Relaxed crystal structures

Ca3Cu8Sn4 (P63mc), relaxed in r2SCAN:
{"group": "P6_3mc", "cell": {"a": 9.097, "c": 7.667}, "sites": [["Ca", "6c", 0.4756, 0.5244, 0], ["Cu", "2a", 0, 0, 0.2232], ["Cu", "2b", "1/3", "2/3", 0.3359], ["Cu", "6c", 0.101, 0.899, 0.9751], ["Cu", "6c", 0.1627, 0.8373, 0.6664], ["Sn", "2b", "1/3", "2/3", 0.6929], ["Sn", "6c", 0.1685, 0.8315, 0.2926]]}

CaCu2Cd3 (P6/mmm), relaxed in r2SCAN:
{"group": "P6/mmm", "cell": {"a": 5.724, "c": 4.283}, "sites": [["Ca", "1a", 0, 0, 0], ["Cu", "2c", "1/3", "2/3", 0], ["Cd", "3g", 0.5, 0, 0.5]]}

Li2CaY4Cu3 (P4/mmm), relaxed in r2SCAN:
{"group": "P4/mmm", "cell": {"a": 3.521, "c": 19.153}, "sites": [["Ca", "1a", 0, 0, 0], ["Li", "2h", 0.5, 0.5, 0.119], ["Y", "2g", 0, 0, 0.2358], ["Cu", "2h", 0.5, 0.5, 0.3189], ["Y", "2g", 0, 0, 0.4108], ["Cu", "1d", 0.5, 0.5, 0.5]]}

Ca3Y6Cu5Si5 (P-6m2), relaxed in r2SCAN:
{"group": "P-6m2", "cell": {"a": 4.055, "c": 32.21}, "sites": [["Ca", "1e", "2/3", "1/3", 0], ["Ca", "2h", "1/3", "2/3", 0.1015], ["Y", "2g", 0, 0, 0.1997], ["Y", "2g", 0, 0, 0.319], ["Y", "2g", 0, 0, 0.4396], ["Cu", "2h", "1/3", "2/3", 0.2545], ["Si", "2i", "2/3", "1/3", 0.2584], ["Cu", "2i", "2/3", "1/3", 0.3782], ["Si", "2h", "1/3", "2/3", 0.3793], ["Cu", "1d", "1/3", "2/3", 0.5], ["Si", "1f", "2/3", "1/3", 0.5]]}

Ca3Y6Cu5Si5 (P-6m2), relaxed in PBEsol:
{"group": "P-6m2", "cell": {"a": 4.031, "c": 31.547}, "sites": [["Ca", "1e", "2/3", "1/3", 0], ["Ca", "2h", "1/3", "2/3", 0.1009], ["Y", "2g", 0, 0, 0.1988], ["Y", "2g", 0, 0, 0.3186], ["Y", "2g", 0, 0, 0.4395], ["Cu", "2h", "1/3", "2/3", 0.2523], ["Si", "2i", "2/3", "1/3", 0.2588], ["Cu", "2i", "2/3", "1/3", 0.3775], ["Si", "2h", "1/3", "2/3", 0.3795], ["Cu", "1d", "1/3", "2/3", 0.5], ["Si", "1f", "2/3", "1/3", 0.5]]}

CaCu4As2 (R-3m), relaxed in r2SCAN:
{"group": "R-3m", "cell": {"a": 4.12, "c": 22.647}, "sites": [["Ca", "3a", 0, 0, 0], ["Cu", "6c", 0, 0, 0.1449], ["Cu", "6c", 0, 0, 0.4386], ["As", "6c", 0, 0, 0.2523]]}

Ca3Lu6Cu5Si5 (P-6m2), relaxed in r2SCAN:
{"group": "P-6m2", "cell": {"a": 4.019, "c": 30.928}, "sites": [["Ca", "1e", "2/3", "1/3", 0], ["Ca", "2h", "1/3", "2/3", 0.1051], ["Lu", "2g", 0, 0, 0.202], ["Lu", "2g", 0, 0, 0.32], ["Lu", "2g", 0, 0, 0.4399], ["Cu", "2h", "1/3", "2/3", 0.2523], ["Si", "2i", "2/3", "1/3", 0.2618], ["Cu", "2i", "2/3", "1/3", 0.3768], ["Si", "2h", "1/3", "2/3", 0.3809], ["Cu", "1d", "1/3", "2/3", 0.5], ["Si", "1f", "2/3", "1/3", 0.5]]}

Ca5Y7Cu6Si6 (P-3m1), relaxed in PBEsol:
{"group": "P-3m1", "cell": {"a": 4.037, "c": 41.13}, "sites": [["Ca", "1a", 0, 0, 0], ["Ca", "2d", "1/3", "2/3", 0.925], ["Ca", "2d", "1/3", "2/3", 0.1504], ["Y", "2c", 0, 0, 0.2237], ["Y", "2c", 0, 0, 0.3151], ["Y", "2c", 0, 0, 0.4075], ["Y", "1b", 0, 0, 0.5], ["Cu", "2d", "1/3", "2/3", 0.2642], ["Si", "2d", "1/3", "2/3", 0.7304], ["Cu", "2d", "1/3", "2/3", 0.6402], ["Si", "2d", "1/3", "2/3", 0.3618], ["Cu", "2d", "1/3", "2/3", 0.4533], ["Si", "2d", "1/3", "2/3", 0.546]]}

Ca3Y6Cu5Si5 (Amm2), relaxed in r2SCAN:
{"group": "Amm2", "cell": {"a": 4.176, "b": 4.03, "c": 49.755}, "sites": [["Y", "2a", 0, 0, 0], ["Si", "2b", 0.5, 0, 0.5154], ["Cu", "2b", 0.5, 0, 0.0396], ["Y", "2a", 0, 0, 0.5638], ["Cu", "2b", 0.5, 0, 0.087], ["Si", "2b", 0.5, 0, 0.6119], ["Y", "2a", 0, 0, 0.1269], ["Y", "2b", 0.5, 0, 0.6736], ["Si", "2a", 0, 0, 0.1873], ["Si", "2a", 0, 0, 0.7194], ["Y", "2b", 0.5, 0, 0.2332], ["Y", "2a", 0, 0, 0.7805], ["Si", "2b", 0.5, 0, 0.2935], ["Cu", "2b", 0.5, 0, 0.8214], ["Ca", "2a", 0, 0, 0.3405], ["Ca", "2b", 0.5, 0, 0.8893], ["Cu", "2a", 0, 0, 0.4086], ["Cu", "2a", 0, 0, 0.9357], ["Ca", "2b", 0.5, 0, 0.4523]]}

Ca3Y6Cu5Si5 (R3m), relaxed in r2SCAN:
{"group": "R3m", "cell": {"a": 4.055, "c": 96.626}, "sites": [["Y", "3a", 0, 0, 0], ["Y", "3a", 0, 0, 0.0396], ["Y", "3a", 0, 0, 0.0799], ["Y", "3a", 0, 0, 0.1202], ["Y", "3a", 0, 0, 0.1604], ["Y", "3a", 0, 0, 0.2002], ["Ca", "3a", 0, 0, 0.8999], ["Ca", "3a", 0, 0, 0.6001], ["Ca", "3a", 0, 0, 0.3003], ["Cu", "3a", 0, 0, 0.6848], ["Si", "3a", 0, 0, 0.3526], ["Cu", "3a", 0, 0, 0.3927], ["Si", "3a", 0, 0, 0.7263], ["Cu", "3a", 0, 0, 0.7667], ["Si", "3a", 0, 0, 0.4332], ["Cu", "3a", 0, 0, 0.4741], ["Si", "3a", 0, 0, 0.8068], ["Cu", "3a", 0, 0, 0.8491], ["Si", "3a", 0, 0, 0.5137]]}
